Relaxed surfaces of SrMg4Ag2 (P42/mnm)

Miller indices refer to the conventional cell with roughly a = 8.4 Å, c = 4.8 Å. A slab's termination, or an adsorbate's site, needn't be the most stable one. Unless it was free, the lattice is the bulk crystal's, which may come from another functional.

A (201) slab (16 Ag, 32 Mg and 8 Sr atoms), relaxed in r2SCAN+rVV10:
56
Lattice="8.4796 0 0 0 12.4823 0 0 0 27.4459" pbc="T T F"
Mg 7.123 1.083 7.771
Mg 7.788 10.461 7.827
Ag 6.699 3.778 8.302
Sr 0.03 6.745 8.395
Ag 1.84 9.678 8.639
Mg 1.336 0.003 8.803
Mg 0.857 3.099 8.796
Mg 4.891 5.783 9.141
Mg 5.481 8.985 9.184
Ag 6.105 11.72 9.638
Sr 4.265 2.21 9.847
Ag 2.326 5.083 10.062
Mg 2.955 7.841 10.409
Mg 3.499 11.029 10.395
Mg 7.732 1.254 10.828
Mg 7.139 4.411 10.886
Ag 6.537 7.173 11.117
Sr 0.004 10.053 11.373
Ag 1.901 0.549 11.542
Mg 1.306 3.301 11.969
Mg 0.744 6.439 11.977
Mg 4.98 9.194 12.363
Mg 5.564 12.284 12.372
Ag 6.148 2.568 12.766
Sr 4.242 5.536 12.939
Ag 2.358 8.476 13.14
Mg 3.499 1.884 13.475
Mg 2.885 11.261 13.535
Mg 7.125 7.705 13.911
Mg 7.739 4.6 13.97
Ag 6.597 10.49 14.306
Sr 0.002 0.948 14.507
Ag 1.908 3.916 14.68
Mg 1.324 6.681 15.074
Mg 0.74 9.772 15.082
Mg 4.984 0.045 15.469
Mg 5.546 3.182 15.477
Ag 6.141 5.935 15.904
Sr 4.243 8.913 16.073
Ag 2.297 11.793 16.329
Mg 2.9 2.073 16.56
Mg 3.492 5.23 16.618
Mg 7.195 11.125 17.037
Mg 7.739 7.937 17.051
Ag 6.565 1.4 17.384
Sr 0.025 4.274 17.599
Ag 1.865 7.245 17.808
Mg 0.651 0.701 18.305
Mg 1.241 9.981 18.262
Mg 5.097 3.384 18.65
Mg 5.576 6.481 18.643
Ag 6.08 9.288 18.807
Ag 2.459 2.705 19.144
Sr 4.27 12.221 19.051
Mg 3.548 8.505 19.619
Mg 2.883 5.4 19.675

A (111) slab (24 Ag, 48 Mg and 12 Sr atoms), relaxed in r2SCAN+rVV10:
84
Lattice="9.6374 0 0 -4.3531 18.7769 0 0 0 26.319" pbc="T T F"
Sr 9.615 0.021 7.966
Mg 5.994 0.952 8.088
Mg 7.932 3.383 8.075
Mg 3.825 10.23 8.146
Mg 5.778 12.672 8.158
Mg 3.042 2.018 8.592
Mg 6.259 6.071 8.596
Mg 0.795 11.305 8.624
Mg 4.006 15.345 8.633
Ag 5.361 3.467 9.212
Ag 3.171 12.73 9.235
Ag 0.59 2.913 9.53
Sr 2.573 5.611 9.473
Sr 0.417 14.98 9.485
Ag 2.59 17.559 9.525
Ag 4.679 8.091 9.636
Ag -1.557 12.369 9.628
Ag -0.136 7.777 9.818
Ag -2.288 17.125 9.878
Mg -0.998 5.181 10.388
Mg 2.182 9.196 10.434
Mg -3.179 14.558 10.414
Mg 0.023 18.575 10.365
Mg 1.49 0.782 11.13
Mg 7.034 7.799 11.094
Mg -0.719 10.165 11.12
Mg 4.856 17.151 11.149
Sr 7.468 1.731 11.337
Sr 5.277 11.114 11.382
Mg 3.835 2.721 11.529
Mg 5.683 5.085 11.529
Mg 1.622 12.082 11.565
Mg 3.51 14.423 11.571
Mg 0.893 3.665 12.23
Mg 1.925 17.084 12.227
Mg 4.092 7.707 12.302
Mg -1.308 13.031 12.297
Ag 1.012 14.5 12.932
Ag 3.211 5.113 12.953
Ag 4.735 0.529 13.134
Ag 8.014 4.654 13.136
Sr 0.466 7.289 13.159
Ag 2.554 9.924 13.183
Ag 5.834 14.048 13.185
Sr -1.711 16.677 13.159
Ag 9.557 0.077 13.387
Ag 7.357 9.464 13.366
Mg 2.24 1.547 14.022
Mg 6.477 6.87 14.017
Mg 0.038 10.912 14.089
Mg 4.291 16.27 14.092
Mg 7.059 0.155 14.748
Mg 8.947 2.495 14.754
Mg 4.886 9.492 14.79
Mg 6.734 11.856 14.79
Sr 5.292 3.464 14.937
Sr 3.101 12.847 14.982
Mg 1.65 4.412 15.199
Mg 3.534 6.778 15.225
Mg -0.559 13.795 15.189
Mg 1.36 16.203 15.17
Mg 4.11 0.02 15.905
Mg 8.387 5.381 15.885
Mg 1.93 9.396 15.931
Mg 6.193 14.779 15.954
Ag -1.134 16.229 16.441
Ag 1.068 6.801 16.501
Ag 2.489 2.209 16.691
Ag 5.89 6.486 16.683
Sr -1.641 8.967 16.846
Ag 0.341 11.665 16.789
Ag 3.626 15.795 16.794
Sr -3.838 18.374 16.834
Ag 7.397 1.848 17.084
Ag 5.208 11.111 17.107
Mg 0.136 3.272 17.695
Mg 4.309 8.506 17.723
Mg -2.111 12.559 17.727
Mg 2.21 18.01 17.686
Mg 4.791 1.906 18.161
Mg 6.744 4.348 18.173
Mg 2.637 11.195 18.244
Mg 4.575 13.626 18.231
Sr 0.954 14.556 18.353

A (301) slab (20 Ag, 40 Mg and 10 Sr atoms), relaxed in r2SCAN+rVV10:
70
Lattice="8.4796 0 0 0 16.1459 0 0 0 27.4267" pbc="T T F"
Sr 0 16.06 7.875
Mg 5.6 2.354 8.209
Mg 7.098 10.5 8.254
Ag 6.704 13.237 8.314
Ag 6.111 5.035 8.361
Mg 4.912 15.399 8.725
Mg 7.768 7.299 8.793
Mg 3.39 4.586 8.936
Mg 0.857 12.655 8.935
Mg 1.224 9.561 9.531
Mg 2.984 1.516 9.583
Ag 1.875 6.79 9.79
Ag 2.35 14.894 9.756
Sr 4.253 12.004 10.095
Sr 0.001 3.897 10.168
Ag 6.587 0.992 10.421
Ag 6.185 9.061 10.456
Mg 5.535 6.321 10.653
Mg 7.128 14.371 10.729
Mg 5.001 3.213 11.242
Mg 7.717 11.302 11.247
Mg 3.505 8.529 11.268
Mg 0.751 0.449 11.391
Mg 2.927 5.433 11.987
Mg 1.319 13.518 11.964
Ag 1.903 10.722 12.055
Ag 2.368 2.64 12.161
Sr 0.012 7.793 12.497
Sr 4.249 15.886 12.519
Ag 6.579 4.876 12.884
Ag 6.122 12.938 12.91
Mg 5.553 10.144 13.021
Mg 7.121 2.062 13.08
Mg 4.973 7.11 13.64
Mg 3.493 12.401 13.724
Mg 7.732 15.159 13.703
Mg 0.733 4.305 13.787
Mg 2.881 9.352 14.346
Mg 1.313 1.271 14.405
Ag 2.34 6.538 14.543
Ag 1.883 14.622 14.517
Sr 4.252 3.622 14.929
Sr 0.009 11.675 14.908
Ag 6.608 8.775 15.266
Ag 6.142 0.693 15.372
Mg 7.166 5.982 15.44
Mg 5.559 14.043 15.463
Mg 4.991 10.965 16.035
Mg 3.477 0.112 16.179
Mg 7.745 2.886 16.159
Mg 0.761 8.201 16.185
Mg 2.888 13.189 16.698
Mg 1.295 5.094 16.774
Ag 1.945 2.353 16.971
Ag 2.347 10.423 17.005
Sr 4.241 7.518 17.259
Sr 0.013 15.556 17.332
Ag 6.114 4.624 17.637
Ag 6.59 12.667 17.671
Mg 7.223 9.898 17.843
Mg 5.464 1.853 17.896
Mg 7.63 6.829 18.49
Mg 5.097 14.905 18.492
Mg 3.528 4.116 18.634
Mg 0.672 12.162 18.702
Ag 1.871 6.38 19.065
Ag 2.464 14.323 19.113
Mg 2.858 0.915 19.173
Mg 1.361 9.061 19.218
Sr 4.24 11.501 19.552
